Relaxed structures: amorphous Si54La40Ti6 oxide

A learned potential made each cell by melting and quenching, and DFT then relaxed it at 0 K.

A cell of the glass, with its volume free (La14O63Si19Ti2), relaxed in r2SCAN+rVV10:
98
Lattice="11.0611 0 0 0 11.0611 0 0 0 11.0611" pbc="T T T"
O 9.859 8.306 0.059
La 6.004 0.539 0.196
O 2.657 1.586 0.168
La 0.578 6.548 0.151
Si 5.225 8.459 0.503
Ti 2.892 3.946 0.706
Si 1.536 0.499 0.76
O 9.351 2.801 0.788
Si 9.141 4.426 0.79
O 2.883 5.673 0.876
Si 6.409 3.377 1.109
O 6.665 9.072 1.093
O 9.068 10.665 1.175
O 7.526 4.606 1.323
O 4.901 3.961 1.423
Si 9.752 9.168 1.432
O 2.319 10.45 1.622
O 4.187 8.486 1.779
O 0.61 1.289 1.902
O 9.961 5.28 1.918
O 6.757 2.074 2.067
O 4.822 11.053 2.203
O 2.122 3.445 2.327
O 0.005 9.25 2.329
Si 3.663 9.958 2.339
O 8.73 8.241 2.392
Si 7.19 8.739 2.642
La 8.86 1.417 2.714
La 4.54 5.985 2.662
Si 1.214 2.338 3.04
O 6.472 7.379 3.172
O 7.197 10.088 3.503
O 10.847 2.967 3.658
La 8.486 5.909 3.661
O 2.809 7.243 3.773
O 3.387 9.812 3.947
O 1.938 1.435 4.15
O 7.169 4.136 4.277
La 0.661 10.16 4.287
O 4.166 4.791 4.58
La 5.516 0.02 4.691
O 9.85 0.36 4.745
O 7.817 1.71 5.064
Ti 3.328 8.173 5.106
Si 10.872 3.702 5.153
O 5.315 2.266 5.311
O 10.036 5.074 5.273
Si 6.765 3.042 5.409
O 1.329 3.978 5.558
O 10.323 8.075 5.58
O 5.159 8.479 5.689
O 7.73 7.557 5.769
Si 9.217 1.307 5.88
Si 4.192 5.357 6.059
O 1.877 8.929 6.064
La 2.936 2.366 6.153
O 10.08 2.656 6.152
O 3.182 6.632 6.266
O 5.671 6.004 6.459
Si 6.243 7.525 6.479
O 0.939 0.268 6.602
La 0.792 6.373 6.648
Si 9.12 7.929 6.621
O 3.529 10.939 6.589
O 6.61 10.604 6.79
O 7.19 3.447 6.894
Si 2.06 10.308 7.02
O 3.866 4.299 7.234
O 8.913 0.737 7.379
O 8.84 9.239 7.566
O 9.363 6.737 7.705
Si 7.887 10.554 7.739
O 6.399 7.984 8.019
La 8.864 4.346 8.104
O 0.472 4.63 8.132
La 4.826 9.817 8.288
O 2.232 9.731 8.541
O 1.995 2.37 8.702
O 1.04 7.277 8.765
O 3.718 7.665 8.843
O 7.111 5.492 9.113
O 10.431 2.667 9.213
Si 0.779 3.464 9.178
La 4.912 5.534 9.17
O 4.36 1.007 9.257
Si 2.254 8.213 9.299
O 7.516 10.68 9.32
Si 3.259 2.042 9.73
La 8.013 7.377 9.826
La 9.665 0.818 10.147
O 3.814 3.525 10.114
O 9.429 5.257 10.471
O 1.252 4.043 10.643
O 4.808 9.647 10.58
O 0.59 0.024 10.652
O 6.508 2.729 10.69
O 2.027 8.242 10.878
O 5.593 6.996 11.054

A cell of the glass, with its volume free (La14O63Si19Ti2), relaxed in r2SCAN+rVV10:
98
Lattice="11.1028 0 0 0 11.1028 0 0 0 11.1028" pbc="T T T"
La 1.991 0.212 0.079
La 6.67 0.649 0.295
O 3.787 7.735 0.267
O 7.558 9.436 0.265
O 10.565 1.204 0.461
Si 6.525 4.047 0.463
O 4.973 4.56 0.497
O 2.752 2.316 0.591
O 7.302 5.461 0.612
O 10.975 6.187 0.72
La 6.007 7.576 0.805
O 4.383 10.782 0.849
Si 1.742 3.515 0.89
O 2.552 4.924 1.327
Ti 9.056 5.932 1.311
O 6.843 2.897 1.519
La 1.795 7.414 1.616
Si 4.1 4.806 1.841
O 0.815 3.221 2.166
O 1.359 0.4 2.33
O 8.321 7.271 2.274
O 7.592 0.548 2.414
O 0.387 8.959 2.422
Si 4.505 10.281 2.39
O 9.38 4.772 2.55
O 4.455 6.223 2.547
O 5.804 9.301 2.512
La 9.707 2.194 2.575
O 3.221 9.247 2.818
O 4.25 3.65 2.967
Si 0.456 10.401 3.107
La 8.127 9.587 3.274
O 4.386 0.453 3.391
O 10.101 10.954 3.476
La 6.198 2.064 3.814
La 2.312 2.169 3.817
O 8.127 3.008 4.183
Si 2.715 9.222 4.376
O 1.448 10.258 4.514
La 8.48 5.348 4.628
O 2.17 7.682 4.636
O 11.061 2.276 4.723
La 4.249 5.397 4.866
O 2.083 4.318 5.023
O 6.698 10.417 5.104
O 10.672 7.828 5.196
O 3.98 9.547 5.302
O 6.395 5.598 5.467
O 4.482 2.983 5.556
O 8.139 7.861 5.626
Si 1.044 7.615 5.908
Si 5.296 10.271 5.871
Si 10.452 2.85 6.092
O 2.546 1.294 6.239
Si 9.528 8.41 6.239
O 9.504 4.154 6.282
O 5.104 0.668 6.443
O 9.613 10.013 6.361
Si 1.559 4.608 6.518
O 0.967 6.124 6.504
Si 3.996 1.873 6.627
O 4.195 6.838 6.818
O 1.365 8.833 6.88
La 0.675 11.05 6.947
O 9.779 1.667 7.007
O 0.611 3.408 7.057
La 6.551 7.076 7.321
O 5.606 9.424 7.26
La 7.81 0.194 7.423
O 6.913 2.872 7.56
O 2.802 4.716 7.567
O 9.882 7.686 7.658
Si 3.684 5.975 8.083
O 4.196 2.338 8.193
O 8.234 5.759 8.408
Ti 5.597 3.424 8.563
O 5.09 5.238 8.593
La 8.965 3.462 8.668
O 8.071 9.397 8.662
Si 9.479 6.695 8.845
Si 5.277 9.581 8.91
O 2.872 6.896 9.124
O 0.377 0.532 9.215
O 10.769 5.739 9.161
O 3.647 9.544 9.213
O 5.91 11.01 9.276
O 5.789 8.156 9.489
O 8.749 1.106 9.579
Si 3.001 8.251 10.036
O 6.674 3.28 10.111
Si 10.158 0.492 10.193
O 9.029 7.503 10.217
Si 8.603 9.116 10.159
O 9.927 9.993 10.461
O 1.021 4.01 10.606
Si 10.918 5.062 10.647
O 1.647 8.807 10.714
O 9.492 4.339 10.887

A cell of the glass, with its volume free (La14O63Si19Ti2), relaxed in r2SCAN+rVV10:
98
Lattice="11.0645 0 0 0 11.0645 0 0 0 11.0645" pbc="T T T"
La 10.221 5.115 0.07
O 10.311 7.91 0.098
Si 8.698 8.109 0.442
O 1.74 8.659 0.573
La 9.871 0.74 0.701
O 4.32 8.131 0.659
O 3.651 10.536 0.703
O 1.054 1.79 0.897
Si 7.511 2.957 0.858
O 9.105 3.159 0.869
O 8.533 9.675 0.898
O 7.341 1.297 1.248
Si 4.784 6.599 1.172
O 8.56 6.747 1.331
Si 3.143 9.121 1.271
Si 2.125 5.28 1.426
O 4.367 2.505 1.763
O 0.851 6.29 1.782
O 6.742 3.832 1.987
O 3.494 5.92 1.979
Si 1.182 2.45 2.353
O 1.901 3.939 2.402
O 5.822 6.977 2.355
O 6.273 10.273 2.526
Si 7.147 0.528 2.73
O 10.747 2.615 2.891
O 3.09 8.926 2.875
Ti 5.319 3.001 3.114
O 8.705 0.339 3.242
O 10.28 5.055 3.196
O 2.002 1.425 3.295
La 7.676 5.814 3.305
Si 0.211 6.321 3.309
O 6.454 1.622 3.721
O 10.297 7.592 3.734
Si 10.132 3.534 4.165
La 5.275 8.759 4.167
O 0.002 10.724 4.243
O 8.532 3.885 4.298
O 1.472 6.483 4.298
O 5.707 4.439 4.425
Si 9.745 0.486 4.533
O 3.983 2.534 4.518
Si 2.932 1.3 4.603
La 1.561 9.11 4.795
O 8.243 8.683 4.907
O 3.494 10.885 4.885
O 9.828 2.015 5.013
La 2.494 4.527 5.207
O 6.177 6.816 5.237
Si 9.617 7.809 5.247
O 0.184 4.046 5.267
Si 5.682 5.378 5.82
O 6.361 10.301 5.765
O 2.069 1.692 5.948
O 8.912 11.035 5.9
La 7.514 2.64 5.956
O 9.226 6.439 5.984
O 10.63 8.681 6.125
Si 7.835 9.788 6.082
O 4.212 8.606 6.444
O 4.189 5.279 6.458
O 6.785 4.761 6.842
La 4.431 0.008 7.208
O 1.537 6.61 7.233
O 1.726 9.471 7.21
La 10.761 5.032 7.413
O 5.968 1.776 7.505
Si 1.732 2.088 7.511
O 8.225 9.201 7.533
O 9.078 3.089 7.615
O 1.903 3.702 7.575
O 0.173 1.566 7.762
Si 1.771 8.023 7.96
Si 4.593 8.171 7.966
La 10.444 10.245 7.988
La 7.705 6.836 8.147
O 5.409 6.827 8.226
O 2.675 1.203 8.473
Si 10.005 2.323 8.682
O 5.251 9.458 8.7
O 3.176 7.865 8.788
La 3.648 5.307 9.064
O 9.51 5.902 9.14
O 0.639 8.184 9.14
Ti 5.892 2.333 9.252
O 9.339 1.045 9.424
O 4.36 3.185 9.512
O 10.783 3.427 9.547
O 5.405 0.815 10.034
O 7.63 8.048 10.268
O 7.067 3.179 10.391
O 0.084 10.333 10.388
Si 0.486 8.8 10.655
La 3.201 1.571 10.898
O 1.949 4.967 10.933
O 5.034 5.763 10.916
La 6.095 9.837 11.012

A cell of the glass, with its volume free (La14O63Si19Ti2), relaxed in r2SCAN+rVV10:
98
Lattice="11.1165 0 0 0 11.1165 0 0 0 11.1165" pbc="T T T"
O 8.866 8.019 0.107
O 10.909 0.75 0.466
O 11.114 6.116 0.64
O 5.631 9.814 0.808
O 4.721 3.488 1.048
O 3.692 8.168 0.998
Si 6.8 10.928 0.981
Si 10.17 4.931 1.169
O 5.877 1.076 1.345
La 4.972 6.016 1.288
O 7.336 3.278 1.444
La 2.172 3.605 1.608
O 10.854 3.591 1.697
La 1.193 8.134 1.684
Ti 8.193 8.298 1.742
O 10.33 9.667 1.668
Si 5.832 2.625 1.796
O 6.614 7.586 1.851
Si 10.842 0.099 1.978
O 7.639 10.129 2.15
O 9.219 5.514 2.381
O 1.232 10.887 2.645
O 2.672 1.942 2.95
O 3.209 5.175 2.91
O 9.972 0.853 3.093
O 0.281 6.854 3.336
La 4.893 9.13 3.324
O 5.642 2.571 3.392
O 8.912 7.846 3.421
Si 9.869 6.52 3.586
O 2.577 8.364 3.617
Si 2.192 0.631 3.687
La 9.204 3.204 3.756
O 4.968 6.737 3.812
Si 3.902 5.638 4.293
O 3.305 10.81 4.348
O 5.948 11.071 4.26
O 7.829 1.551 4.418
Si 6.223 1.509 4.495
La 8.346 10.281 4.505
O 0.325 3.494 4.742
O 9.677 5.617 4.897
O 1.412 1.065 5.128
O 7.237 4.34 5.071
Si 2.496 7.93 5.144
O 4.503 4.445 5.197
O 2.716 6.309 5.292
O 6.471 8.697 5.269
Si 0.506 2.259 5.755
O 3.843 8.628 5.847
O 5.72 2.213 5.913
Si 5.893 3.885 5.859
O 1.063 8.211 5.906
O 10.094 1.712 6.047
O 9.434 8.316 6.024
La 0.73 5.169 6.449
La 7.934 6.297 6.408
Si 5.402 8.882 6.465
O 10.846 10.456 6.518
Si 10.809 8.82 6.613
O 8.24 0.01 6.737
La 3.043 11.014 6.795
Si 9.745 0.463 7.041
O 5.262 10.344 7.147
O 1.015 2.837 7.165
O 6.056 4.477 7.353
O 9.943 5.589 7.532
O 5.766 7.752 7.57
O 2.362 9.219 8.07
O 2.916 4.82 8.24
O 10.918 8.514 8.243
La 6.811 0.587 8.591
O 9.848 0.754 8.622
O 1.899 0.684 8.777
O 7.719 6.837 8.837
O 4.573 1.531 8.922
Si 6.619 8.009 8.983
Si 1.34 8.496 9.014
O 7.314 9.455 9.042
O 1.519 6.865 9.092
La 4.902 3.971 9.271
Si 2.112 5.377 9.519
La 0.356 2.266 9.632
La 9.928 6.421 9.604
O 0.719 4.54 9.695
O 7.215 2.827 9.847
Ti 3.234 0.831 9.934
O 5.402 7.907 10.13
O 3.758 10.181 10.284
La 9.764 10.071 10.384
O 0.886 8.98 10.48
O 2.464 2.183 10.825
O 6.485 5.11 10.819
O 3.098 5.343 10.814
O 7.746 0.151 10.871
Si 7.537 3.893 11.007
O 9.104 4.494 11.041
Si 4.555 9.004 11.023

A cell of the glass, with its volume free (La14O63Si19Ti2), relaxed in r2SCAN+rVV10:
98
Lattice="11.0631 0 0 0 11.0631 0 0 0 11.0631" pbc="T T T"
Si 6.059 10.786 0.165
O 1.406 0.224 0.257
O 6.822 7.484 0.316
Si 7.485 2.278 0.363
La 10.992 2.13 0.72
Si 2.994 7.585 0.696
O 6.796 3.682 0.775
O 7.449 10.201 0.808
Si 1.28 9.838 0.915
O 9.811 11.037 0.884
O 4.737 10.929 1.029
O 2.81 9.191 1.057
O 2.559 2.442 1.2
O 4.452 7.212 1.243
O 10.214 6.09 1.522
O 1.837 6.861 1.544
Si 6.008 7.23 1.714
O 7.925 1.539 1.76
Si 8.474 11.056 1.79
O 9.66 3.486 2.244
Si 6.26 4.127 2.258
O 4.713 3.687 2.379
O 6.349 5.778 2.358
O 0.813 9.782 2.517
Si 10.265 4.908 2.58
Ti 3.455 2.341 2.723
O 6.198 8.419 2.774
O 10.955 1.23 2.919
O 0.827 4.629 2.935
La 4.22 9.889 3.148
O 2.479 0.554 3.169
O 8.435 10.695 3.313
Si 0.936 0.128 3.445
O 4.906 1.219 3.546
O 7.07 3.602 3.552
La 0.885 7.352 3.718
O 9.823 5.537 4.019
O 2.701 3.196 4.182
La 9.097 2.063 4.319
O 10.034 8.589 4.308
Si 1.28 3.932 4.353
O 3.069 8.044 4.381
La 7.59 9.031 4.781
O 0.236 2.934 5.027
O 0.684 10.862 5.017
Si 5.075 1.099 5.153
O 1.481 5.284 5.328
O 7.795 6.532 5.3
La 6.115 4.858 5.362
O 6.264 0.072 5.511
Si 9.067 5.554 5.46
O 5.32 8.654 5.48
Si 3.983 7.746 5.715
O 3.722 0.487 5.849
Ti 10.524 9.402 5.804
O 9.098 10.928 5.829
O 5.335 2.552 5.898
O 8.465 4.095 5.878
O 4.288 6.169 6
O 0.835 8.366 6.144
O 10.311 5.915 6.474
La 1.578 1.433 6.799
Si 0.765 5.445 6.804
O 9.023 8.441 6.85
O 9.803 1.981 7.157
O 3.465 8.327 7.16
Si 9.424 0.424 7.326
Si 4.947 2.723 7.54
O 0.777 3.952 7.515
La 4.996 10.217 7.512
O 3.369 3.054 7.718
O 10.829 10.618 7.736
O 5.849 4.056 7.849
O 1.527 6.37 7.849
O 8.376 5.959 8.203
Si 8.91 7.462 8.152
O 5.245 1.373 8.352
La 8.638 3.688 8.382
La 1.561 8.83 8.368
O 8.345 0.134 8.47
La 3.809 5.744 8.47
O 2.825 10.854 8.486
O 5.415 7.254 9.042
O 10.275 7.731 9.023
Si 1.015 3.713 9.143
O 7.821 8.333 9.13
O 1.167 2.11 9.327
O 10.677 4.196 9.836
O 2.175 4.56 9.863
Si 6.418 8.078 9.921
O 5.821 9.67 10.022
La 9.479 9.909 9.968
La 3.281 1.318 10.19
O 2.732 7.348 10.179
O 8.739 2.452 10.461
La 0.393 6.349 10.689
O 6.374 1.26 10.751
O 0.435 8.887 10.985

A cell of the glass, with its volume free (La14O65Si19Ti3), relaxed in r2SCAN+rVV10:
101
Lattice="11.2389 0 0 0 11.2389 0 0 0 11.2389" pbc="T T T"
O 9.693 4.12 0.115
O 10.693 7.033 0.192
Si 7.131 9.692 0.234
O 8.202 10.965 0.254
O 5.014 5.053 0.438
Si 4.868 3.413 0.503
O 7.877 8.281 0.503
O 3.34 2.862 0.558
La 1.208 3.819 0.739
O 2.05 6.136 0.674
Si 0.93 7.303 0.739
O 10.537 9.948 1.042
O 4.434 7.77 1.062
O 6.042 9.962 1.391
Si 9.355 11.016 1.432
O 9.922 1.275 1.46
O 7.883 3.176 1.689
Si 9.222 4.182 1.676
Si 4.67 9.198 1.816
O 3.495 10.267 1.866
O 8.639 5.685 1.959
O 5.294 3.093 2.13
O 0.721 7.591 2.316
O 1.246 1.973 2.368
La 6.218 5.936 2.495
La 9.587 7.93 2.476
La 3.408 1.221 2.573
O 10.451 3.693 2.573
Si 6.744 2.781 2.825
O 8.696 10.405 2.775
O 2.029 4.432 2.876
La 2.889 6.689 3
Ti 10.796 1.762 3.082
O 6.686 1.259 3.312
O 5.008 8.557 3.338
O 11.234 11.211 3.569
O 6.933 3.941 3.936
O 4.743 5.755 4.048
O 9.159 1.781 4.111
O 7.396 7.586 4.082
Ti 7.991 0.24 4.31
Si 1.987 3.886 4.394
O 10.597 8.536 4.427
Si 6.201 8.64 4.446
O 2.376 8.352 4.565
O 3.081 11.186 4.598
O 6.749 10.115 4.653
Si 10.862 10.11 4.719
O 3.192 2.843 4.758
O 0.6 3.213 5.024
O 2.182 5.302 5.209
Si 2.459 9.826 5.183
O 9.492 10.698 5.367
O 0.94 10.159 5.722
O 10.006 5.065 5.834
La 8.096 3.397 5.855
O 5.568 8.14 5.895
O 7.499 0.947 6.062
La 4.441 4.77 6.206
La 0.977 7.074 6.175
Si 10.958 3.827 6.321
O 3.36 9.619 6.567
La 3.182 1.207 6.725
O 5.503 2.375 6.835
O 6.901 5.259 6.792
La 8.26 7.509 6.787
O 10.063 2.595 6.853
Si 4.272 8.296 6.903
O 3.445 6.941 6.992
O 10.256 8.825 7.097
Si 6.454 1.169 7.315
O 0.65 4.505 7.492
La 9.534 0.045 7.61
O 2.917 3.3 7.627
O 7.56 9.544 7.766
O 5.48 11.151 7.782
O 1.155 0.803 7.92
O 1.124 7.782 8.324
Si 6.625 5.337 8.432
O 4.95 8.66 8.354
O 7.57 1.331 8.468
Si 10.846 8.252 8.508
Si 6.148 9.788 8.496
Si 1.781 3.952 8.556
O 5.04 5.178 8.626
O 9.831 6.991 8.661
O 7.093 6.861 8.811
O 7.655 4.376 9.24
Si 0.626 1.288 9.357
O 10.68 9.537 9.526
O 10.264 1.189 9.558
O 1.089 2.846 9.591
O 2.212 5.083 9.576
La 3.803 6.588 10.119
O 6.332 9.897 10.085
La 8.131 2.341 10.466
La 8.721 6.272 10.496
O 1.3 0.359 10.563
O 5.893 2.563 10.868
Ti 0.525 10.002 10.918
O 1.617 8.595 11.179
